Relaxed crystal structures

Ba2SnS4 (P21/c), relaxed in r2SCAN+rVV10:
{"group": "P2_1/c", "cell": {"a": 8.552, "b": 8.483, "c": 11.997, "beta": 112.46}, "sites": [["Ba", "4e", 0.0439, 0.2029, 0.3523], ["Ba", "4e", 0.4302, 0.1264, 0.1657], ["Sn", "4e", 0.2988, 0.6867, 0.9901], ["S", "4e", 0.0891, 0.614, 0.4425], ["S", "4e", 0.2421, 0.017, 0.6091], ["S", "4e", 0.2705, 0.5973, 0.7943], ["S", "4e", 0.4297, 0.1936, 0.903]]}

Ba16Sn7CS32 (P1), relaxed in r2SCAN+rVV10:
{"group": "P1", "cell": {"a": 11.948, "b": 12.036, "c": 11.929, "alpha": 90.41, "beta": 74.49, "gamma": 73.68}, "sites": [["Ba", "1a", 0.6477, 0.6234, 0.4205], ["Ba", "1a", 0.3366, 0.8925, 0.0763], ["Ba", "1a", 0.8516, 0.8402, 0.1318], ["Ba", "1a", 0.1456, 0.6824, 0.3649], ["Ba", "1a", 0.8431, 0.2682, 0.1442], ["Ba", "1a", 0.1582, 0.2314, 0.3433], ["Ba", "1a", 0.6623, 0.6111, 0.9702], ["Ba", "1a", 0.3312, 0.9034, 0.5039], ["Ba", "1a", 0.6436, 0.1284, 0.9215], ["Ba", "1a", 0.3519, 0.385, 0.5731], ["Ba", "1a", 0.851, 0.3296, 0.622], ["Ba", "1a", 0.1557, 0.1855, 0.8586], ["Ba", "1a", 0.8361, 0.7837, 0.6449], ["Ba", "1a", 0.1643, 0.7305, 0.8451], ["Ba", "1a", 0.6685, 0.1048, 0.4683], ["Ba", "1a", 0.3354, 0.4099, 0.0236], ["C", "1a", 0.0093, 1.0016, 0.3013], ["Sn", "1a", 0.9876, 0.5143, 0.1859], ["Sn", "1a", 0.4926, 0.4493, 0.2559], ["Sn", "1a", 0.5, 0.0658, 0.238], ["Sn", "1a", 0.0072, 0.5032, 0.8016], ["Sn", "1a", 0.9926, 0.0138, 0.698], ["Sn", "1a", 0.4897, 0.95, 0.7463], ["Sn", "1a", 0.5094, 0.5634, 0.7407], ["S", "1a", 0.5411, 0.8612, 0.2304], ["S", "1a", 0.4387, 0.6561, 0.2697], ["S", "1a", 0.9421, 0.5197, 0.3927], ["S", "1a", 0.0334, 0.9976, 0.1413], ["S", "1a", 0.3905, 0.6362, 0.6093], ["S", "1a", 0.6059, 0.8778, 0.88], ["S", "1a", 0.1091, 0.1417, 0.6151], ["S", "1a", 0.8914, 0.3721, 0.8739], ["S", "1a", 0.1614, 0.9541, 0.3283], ["S", "1a", 0.7897, 0.5755, 0.1606], ["S", "1a", 0.2965, 0.4193, 0.3114], ["S", "1a", 0.6952, 0.0944, 0.1808], ["S", "1a", 0.0976, 0.8169, 0.6164], ["S", "1a", 0.8995, 0.7007, 0.8799], ["S", "1a", 0.3959, 0.1384, 0.4373], ["S", "1a", 0.5998, 0.3772, 0.057], ["S", "1a", 0.5577, 0.3581, 0.7357], ["S", "1a", 0.4467, 0.1552, 0.7517], ["S", "1a", 0.9518, 0.0227, 0.9063], ["S", "1a", 0.0559, 0.4947, 0.5954], ["S", "1a", 0.382, 0.1403, 0.1057], ["S", "1a", 0.6157, 0.3716, 0.3847], ["S", "1a", 0.107, 0.6431, 0.1149], ["S", "1a", 0.917, 0.9022, 0.364], ["S", "1a", 0.2052, 0.4446, 0.8316], ["S", "1a", 0.7954, 0.0719, 0.6677], ["S", "1a", 0.2922, 0.9234, 0.8069], ["S", "1a", 0.7066, 0.5912, 0.6806], ["S", "1a", 0.0976, 0.3178, 0.1096], ["S", "1a", 0.9229, 0.1546, 0.3647], ["S", "1a", 0.3997, 0.6422, 0.9385], ["S", "1a", 0.6002, 0.8727, 0.5471]]}

Ba16TiSn7S32 (P1), relaxed in r2SCAN+rVV10:
{"group": "P1", "cell": {"a": 11.996, "b": 12.047, "c": 11.991, "alpha": 89.36, "beta": 74.21, "gamma": 74.09}, "sites": [["Ba", "1a", 0.6477, 0.6234, 0.4205], ["Ba", "1a", 0.3489, 0.877, 0.083], ["Ba", "1a", 0.8506, 0.8309, 0.1255], ["Ba", "1a", 0.1447, 0.6702, 0.3721], ["Ba", "1a", 0.834, 0.2772, 0.1538], ["Ba", "1a", 0.1626, 0.2239, 0.3494], ["Ba", "1a", 0.6649, 0.5986, 0.9699], ["Ba", "1a", 0.334, 0.8988, 0.5226], ["Ba", "1a", 0.6456, 0.1234, 0.921], ["Ba", "1a", 0.3517, 0.3751, 0.5794], ["Ba", "1a", 0.8508, 0.3277, 0.6248], ["Ba", "1a", 0.1469, 0.1684, 0.8737], ["Ba", "1a", 0.8331, 0.7779, 0.6485], ["Ba", "1a", 0.1654, 0.7193, 0.8461], ["Ba", "1a", 0.6659, 0.0972, 0.4703], ["Ba", "1a", 0.3338, 0.4012, 0.0279], ["Ti", "1a", 0.0098, 0.9943, 0.303], ["Sn", "1a", 0.9885, 0.5082, 0.1918], ["Sn", "1a", 0.4892, 0.4452, 0.2578], ["Sn", "1a", 0.5072, 0.0568, 0.2426], ["Sn", "1a", 0.0087, 0.4911, 0.8052], ["Sn", "1a", 0.9892, 0.0047, 0.6946], ["Sn", "1a", 0.4883, 0.9435, 0.7563], ["Sn", "1a", 0.509, 0.5554, 0.7429], ["S", "1a", 0.5557, 0.8521, 0.2376], ["S", "1a", 0.4385, 0.6504, 0.2655], ["S", "1a", 0.9414, 0.5127, 0.3973], ["S", "1a", 0.0581, 0.9959, 0.1108], ["S", "1a", 0.3908, 0.628, 0.6114], ["S", "1a", 0.6074, 0.8702, 0.8872], ["S", "1a", 0.1078, 0.135, 0.6211], ["S", "1a", 0.8896, 0.3612, 0.8793], ["S", "1a", 0.191, 0.9381, 0.3379], ["S", "1a", 0.7922, 0.5672, 0.1623], ["S", "1a", 0.2944, 0.413, 0.3153], ["S", "1a", 0.7024, 0.0878, 0.1825], ["S", "1a", 0.0964, 0.8096, 0.6169], ["S", "1a", 0.9022, 0.6874, 0.8795], ["S", "1a", 0.4005, 0.1313, 0.4391], ["S", "1a", 0.5964, 0.3694, 0.0618], ["S", "1a", 0.557, 0.3508, 0.7389], ["S", "1a", 0.4404, 0.1481, 0.7618], ["S", "1a", 0.9413, 0.0087, 0.9006], ["S", "1a", 0.0578, 0.4841, 0.5997], ["S", "1a", 0.3871, 0.1294, 0.1124], ["S", "1a", 0.6093, 0.3703, 0.388], ["S", "1a", 0.1078, 0.6379, 0.1182], ["S", "1a", 0.8979, 0.8691, 0.371], ["S", "1a", 0.2044, 0.4331, 0.8365], ["S", "1a", 0.7929, 0.065, 0.6644], ["S", "1a", 0.2933, 0.9116, 0.8149], ["S", "1a", 0.7051, 0.5855, 0.6828], ["S", "1a", 0.0954, 0.3124, 0.1177], ["S", "1a", 0.908, 0.1776, 0.3799], ["S", "1a", 0.4016, 0.632, 0.939], ["S", "1a", 0.5961, 0.8681, 0.5596]]}

Ba2TiS4 (P21/c), no spin, relaxed in r2SCAN+rVV10:
{"group": "P2_1/c", "cell": {"a": 8.444, "b": 8.288, "c": 11.978, "beta": 113.13}, "sites": [["Ba", "4e", 0.0426, 0.2112, 0.3517], ["Ba", "4e", 0.4219, 0.1271, 0.1646], ["Ti", "4e", 0.2949, 0.6917, 0.9899], ["S", "4e", 0.0947, 0.6147, 0.4378], ["S", "4e", 0.241, 0.0038, 0.6041], ["S", "4e", 0.2767, 0.5966, 0.8105], ["S", "4e", 0.4437, 0.1952, 0.9078]]}

Ba16Sn7GeS32 (P1), relaxed in r2SCAN+rVV10:
{"group": "P1", "cell": {"a": 11.976, "b": 12.035, "c": 12.006, "alpha": 89.73, "beta": 74.3, "gamma": 74.09}, "sites": [["Ba", "1a", 0.6477, 0.6234, 0.4205], ["Ba", "1a", 0.348, 0.8807, 0.0796], ["Ba", "1a", 0.8528, 0.8331, 0.1288], ["Ba", "1a", 0.1475, 0.675, 0.3705], ["Ba", "1a", 0.8371, 0.2754, 0.1506], ["Ba", "1a", 0.1638, 0.2236, 0.3468], ["Ba", "1a", 0.665, 0.6015, 0.9714], ["Ba", "1a", 0.3344, 0.902, 0.5214], ["Ba", "1a", 0.6473, 0.1245, 0.9215], ["Ba", "1a", 0.3519, 0.379, 0.578], ["Ba", "1a", 0.852, 0.3294, 0.625], ["Ba", "1a", 0.1501, 0.1748, 0.8695], ["Ba", "1a", 0.8356, 0.7794, 0.6495], ["Ba", "1a", 0.1654, 0.7239, 0.847], ["Ba", "1a", 0.6675, 0.0996, 0.4707], ["Ba", "1a", 0.335, 0.4039, 0.027], ["Ge", "1a", 0.011, 0.9959, 0.3045], ["Sn", "1a", 0.9896, 0.5096, 0.1918], ["Sn", "1a", 0.4907, 0.4453, 0.2572], ["Sn", "1a", 0.5071, 0.0591, 0.242], ["Sn", "1a", 0.0088, 0.4957, 0.8054], ["Sn", "1a", 0.9914, 0.0088, 0.6947], ["Sn", "1a", 0.4903, 0.9454, 0.7549], ["Sn", "1a", 0.5098, 0.5582, 0.7424], ["S", "1a", 0.553, 0.8544, 0.2371], ["S", "1a", 0.4415, 0.6506, 0.2645], ["S", "1a", 0.9417, 0.5158, 0.3971], ["S", "1a", 0.0485, 0.9926, 0.1147], ["S", "1a", 0.3909, 0.6314, 0.6117], ["S", "1a", 0.6084, 0.8722, 0.8862], ["S", "1a", 0.1098, 0.1387, 0.619], ["S", "1a", 0.8909, 0.3648, 0.8782], ["S", "1a", 0.1925, 0.94, 0.3356], ["S", "1a", 0.7932, 0.5681, 0.1626], ["S", "1a", 0.2945, 0.4153, 0.3151], ["S", "1a", 0.7027, 0.089, 0.1827], ["S", "1a", 0.0979, 0.8128, 0.6174], ["S", "1a", 0.9019, 0.692, 0.8819], ["S", "1a", 0.4012, 0.1341, 0.4386], ["S", "1a", 0.598, 0.3704, 0.0607], ["S", "1a", 0.5576, 0.3534, 0.7376], ["S", "1a", 0.4436, 0.1502, 0.7599], ["S", "1a", 0.9465, 0.0144, 0.9003], ["S", "1a", 0.0567, 0.49, 0.6003], ["S", "1a", 0.3882, 0.1322, 0.111], ["S", "1a", 0.611, 0.3707, 0.3871], ["S", "1a", 0.1089, 0.6394, 0.1187], ["S", "1a", 0.9001, 0.8757, 0.376], ["S", "1a", 0.2055, 0.4367, 0.8355], ["S", "1a", 0.7945, 0.0678, 0.6655], ["S", "1a", 0.2937, 0.9161, 0.8144], ["S", "1a", 0.7062, 0.5878, 0.6831], ["S", "1a", 0.0974, 0.3136, 0.1161], ["S", "1a", 0.9095, 0.1777, 0.3783], ["S", "1a", 0.402, 0.6349, 0.9387], ["S", "1a", 0.5983, 0.8691, 0.558]]}

Ba16Sn7SiS32 (P1), relaxed in r2SCAN+rVV10:
{"group": "P1", "cell": {"a": 11.971, "b": 12.032, "c": 11.99, "alpha": 89.78, "beta": 74.29, "gamma": 74.02}, "sites": [["Ba", "1a", 0.6477, 0.6234, 0.4205], ["Ba", "1a", 0.3457, 0.8815, 0.081], ["Ba", "1a", 0.854, 0.8346, 0.1289], ["Ba", "1a", 0.1469, 0.6754, 0.37], ["Ba", "1a", 0.8381, 0.2743, 0.1508], ["Ba", "1a", 0.1631, 0.2243, 0.3466], ["Ba", "1a", 0.6648, 0.6026, 0.9711], ["Ba", "1a", 0.3339, 0.9014, 0.5183], ["Ba", "1a", 0.6469, 0.1246, 0.9216], ["Ba", "1a", 0.3521, 0.3789, 0.5777], ["Ba", "1a", 0.852, 0.3289, 0.6239], ["Ba", "1a", 0.1503, 0.1752, 0.8686], ["Ba", "1a", 0.8353, 0.7799, 0.6487], ["Ba", "1a", 0.1655, 0.7237, 0.8463], ["Ba", "1a", 0.6682, 0.0995, 0.4697], ["Ba", "1a", 0.3354, 0.404, 0.0264], ["Si", "1a", 0.0116, 0.9966, 0.3035], ["Sn", "1a", 0.9894, 0.51, 0.1908], ["Sn", "1a", 0.4909, 0.4457, 0.2573], ["Sn", "1a", 0.5063, 0.0595, 0.2415], ["Sn", "1a", 0.0084, 0.496, 0.8048], ["Sn", "1a", 0.9911, 0.0088, 0.695], ["Sn", "1a", 0.4896, 0.9458, 0.754], ["Sn", "1a", 0.5099, 0.5585, 0.7424], ["S", "1a", 0.5523, 0.8548, 0.2364], ["S", "1a", 0.4404, 0.6514, 0.2659], ["S", "1a", 0.9416, 0.5163, 0.3965], ["S", "1a", 0.0474, 0.9938, 0.1211], ["S", "1a", 0.3911, 0.6314, 0.6114], ["S", "1a", 0.6075, 0.8726, 0.8856], ["S", "1a", 0.1095, 0.1385, 0.6187], ["S", "1a", 0.8906, 0.3651, 0.8776], ["S", "1a", 0.1843, 0.9429, 0.3364], ["S", "1a", 0.7928, 0.5686, 0.1622], ["S", "1a", 0.2949, 0.4153, 0.3148], ["S", "1a", 0.7015, 0.0898, 0.1823], ["S", "1a", 0.0977, 0.8126, 0.6173], ["S", "1a", 0.9016, 0.6926, 0.8814], ["S", "1a", 0.4005, 0.134, 0.4386], ["S", "1a", 0.5984, 0.3712, 0.0605], ["S", "1a", 0.5578, 0.3536, 0.7378], ["S", "1a", 0.4433, 0.1507, 0.7592], ["S", "1a", 0.9465, 0.0146, 0.901], ["S", "1a", 0.0569, 0.4897, 0.5995], ["S", "1a", 0.3871, 0.1325, 0.1105], ["S", "1a", 0.6118, 0.3706, 0.3871], ["S", "1a", 0.109, 0.6395, 0.118], ["S", "1a", 0.9054, 0.8815, 0.3726], ["S", "1a", 0.2052, 0.437, 0.8353], ["S", "1a", 0.7941, 0.068, 0.6657], ["S", "1a", 0.2932, 0.9163, 0.8135], ["S", "1a", 0.7065, 0.5878, 0.6825], ["S", "1a", 0.0975, 0.3139, 0.1155], ["S", "1a", 0.9136, 0.1705, 0.3759], ["S", "1a", 0.4017, 0.6355, 0.9389], ["S", "1a", 0.5983, 0.8695, 0.5567]]}

Ba16ZrSn7S32 (P1), relaxed in r2SCAN+rVV10:
{"group": "P1", "cell": {"a": 12.017, "b": 12.07, "c": 12.015, "alpha": 89.14, "beta": 74.17, "gamma": 74.2}, "sites": [["Ba", "1a", 0.6477, 0.6234, 0.4205], ["Ba", "1a", 0.3519, 0.8737, 0.0837], ["Ba", "1a", 0.847, 0.8265, 0.1238], ["Ba", "1a", 0.1438, 0.6644, 0.3754], ["Ba", "1a", 0.8312, 0.279, 0.1546], ["Ba", "1a", 0.1626, 0.2237, 0.3507], ["Ba", "1a", 0.665, 0.5948, 0.9697], ["Ba", "1a", 0.3329, 0.8981, 0.5276], ["Ba", "1a", 0.6452, 0.1213, 0.9208], ["Ba", "1a", 0.3511, 0.374, 0.5804], ["Ba", "1a", 0.8502, 0.3269, 0.6263], ["Ba", "1a", 0.1451, 0.1644, 0.8764], ["Ba", "1a", 0.8311, 0.7768, 0.65], ["Ba", "1a", 0.1649, 0.7173, 0.8477], ["Ba", "1a", 0.6604, 0.0978, 0.4749], ["Ba", "1a", 0.3329, 0.3993, 0.0287], ["Zr", "1a", 0.0059, 0.9916, 0.3056], ["Sn", "1a", 0.9885, 0.5059, 0.1929], ["Sn", "1a", 0.4887, 0.4439, 0.2573], ["Sn", "1a", 0.5084, 0.0547, 0.2445], ["Sn", "1a", 0.0093, 0.4882, 0.8057], ["Sn", "1a", 0.9876, 0.0019, 0.6957], ["Sn", "1a", 0.4875, 0.9415, 0.7583], ["Sn", "1a", 0.5085, 0.5533, 0.7429], ["S", "1a", 0.5566, 0.8504, 0.2394], ["S", "1a", 0.439, 0.6481, 0.2629], ["S", "1a", 0.9426, 0.5082, 0.3977], ["S", "1a", 0.0647, 0.9951, 0.102], ["S", "1a", 0.3902, 0.6264, 0.6118], ["S", "1a", 0.6074, 0.8678, 0.8884], ["S", "1a", 0.106, 0.1326, 0.6232], ["S", "1a", 0.8896, 0.3589, 0.8805], ["S", "1a", 0.1992, 0.9328, 0.3392], ["S", "1a", 0.7923, 0.5652, 0.1629], ["S", "1a", 0.2944, 0.4109, 0.3155], ["S", "1a", 0.7045, 0.0849, 0.1858], ["S", "1a", 0.0948, 0.8076, 0.6182], ["S", "1a", 0.9024, 0.6835, 0.879], ["S", "1a", 0.3997, 0.1299, 0.44], ["S", "1a", 0.5954, 0.3664, 0.0622], ["S", "1a", 0.556, 0.349, 0.7389], ["S", "1a", 0.4399, 0.1457, 0.7637], ["S", "1a", 0.9368, 0.0051, 0.9009], ["S", "1a", 0.0584, 0.4806, 0.6004], ["S", "1a", 0.389, 0.1273, 0.1142], ["S", "1a", 0.607, 0.3704, 0.3883], ["S", "1a", 0.1071, 0.6364, 0.1196], ["S", "1a", 0.8889, 0.8564, 0.3737], ["S", "1a", 0.2044, 0.4312, 0.8371], ["S", "1a", 0.7926, 0.0622, 0.6634], ["S", "1a", 0.2931, 0.909, 0.8161], ["S", "1a", 0.7043, 0.5838, 0.6829], ["S", "1a", 0.0947, 0.3109, 0.1185], ["S", "1a", 0.9008, 0.1864, 0.384], ["S", "1a", 0.4021, 0.6292, 0.9385], ["S", "1a", 0.5941, 0.8671, 0.5624]]}

Ba16HfSn7S32 (P1), relaxed in r2SCAN+rVV10:
{"group": "P1", "cell": {"a": 12.015, "b": 12.065, "c": 12.016, "alpha": 89.19, "beta": 74.15, "gamma": 74.19}, "sites": [["Ba", "1a", 0.6477, 0.6234, 0.4205], ["Ba", "1a", 0.3516, 0.8746, 0.083], ["Ba", "1a", 0.8478, 0.8277, 0.1236], ["Ba", "1a", 0.1444, 0.6657, 0.3746], ["Ba", "1a", 0.8317, 0.2792, 0.1544], ["Ba", "1a", 0.1627, 0.2242, 0.3507], ["Ba", "1a", 0.665, 0.5957, 0.9697], ["Ba", "1a", 0.3332, 0.8984, 0.527], ["Ba", "1a", 0.6454, 0.1218, 0.9207], ["Ba", "1a", 0.3511, 0.3742, 0.5803], ["Ba", "1a", 0.8503, 0.327, 0.6264], ["Ba", "1a", 0.1451, 0.1648, 0.8765], ["Ba", "1a", 0.8317, 0.7769, 0.6494], ["Ba", "1a", 0.165, 0.7178, 0.8474], ["Ba", "1a", 0.6614, 0.0979, 0.4739], ["Ba", "1a", 0.333, 0.3999, 0.0286], ["Hf", "1a", 0.0074, 0.9924, 0.3048], ["Sn", "1a", 0.9885, 0.5068, 0.1928], ["Sn", "1a", 0.489, 0.4442, 0.2573], ["Sn", "1a", 0.5083, 0.0553, 0.2439], ["Sn", "1a", 0.0093, 0.4886, 0.8056], ["Sn", "1a", 0.9879, 0.0026, 0.6951], ["Sn", "1a", 0.4879, 0.9419, 0.7577], ["Sn", "1a", 0.5086, 0.5538, 0.7429], ["S", "1a", 0.5567, 0.8509, 0.2386], ["S", "1a", 0.4392, 0.6486, 0.2633], ["S", "1a", 0.9422, 0.5097, 0.3977], ["S", "1a", 0.0636, 0.9952, 0.1028], ["S", "1a", 0.3904, 0.6267, 0.6117], ["S", "1a", 0.6076, 0.8683, 0.8877], ["S", "1a", 0.1064, 0.1332, 0.623], ["S", "1a", 0.8895, 0.3593, 0.8803], ["S", "1a", 0.1983, 0.9338, 0.3392], ["S", "1a", 0.7924, 0.5659, 0.1628], ["S", "1a", 0.2945, 0.4115, 0.3155], ["S", "1a", 0.7041, 0.0858, 0.185], ["S", "1a", 0.0952, 0.808, 0.6178], ["S", "1a", 0.9025, 0.6842, 0.8789], ["S", "1a", 0.4, 0.1303, 0.4396], ["S", "1a", 0.5956, 0.3672, 0.0621], ["S", "1a", 0.5562, 0.3494, 0.7389], ["S", "1a", 0.44, 0.1462, 0.7632], ["S", "1a", 0.9373, 0.0057, 0.9003], ["S", "1a", 0.0583, 0.4811, 0.6003], ["S", "1a", 0.3887, 0.128, 0.1139], ["S", "1a", 0.6075, 0.3705, 0.3882], ["S", "1a", 0.1074, 0.637, 0.1193], ["S", "1a", 0.8909, 0.8594, 0.373], ["S", "1a", 0.2044, 0.4316, 0.8371], ["S", "1a", 0.7926, 0.0629, 0.6634], ["S", "1a", 0.2935, 0.9094, 0.8156], ["S", "1a", 0.7045, 0.5841, 0.6828], ["S", "1a", 0.0948, 0.3115, 0.1186], ["S", "1a", 0.9023, 0.185, 0.3832], ["S", "1a", 0.4021, 0.6299, 0.9385], ["S", "1a", 0.5948, 0.8673, 0.5616]]}
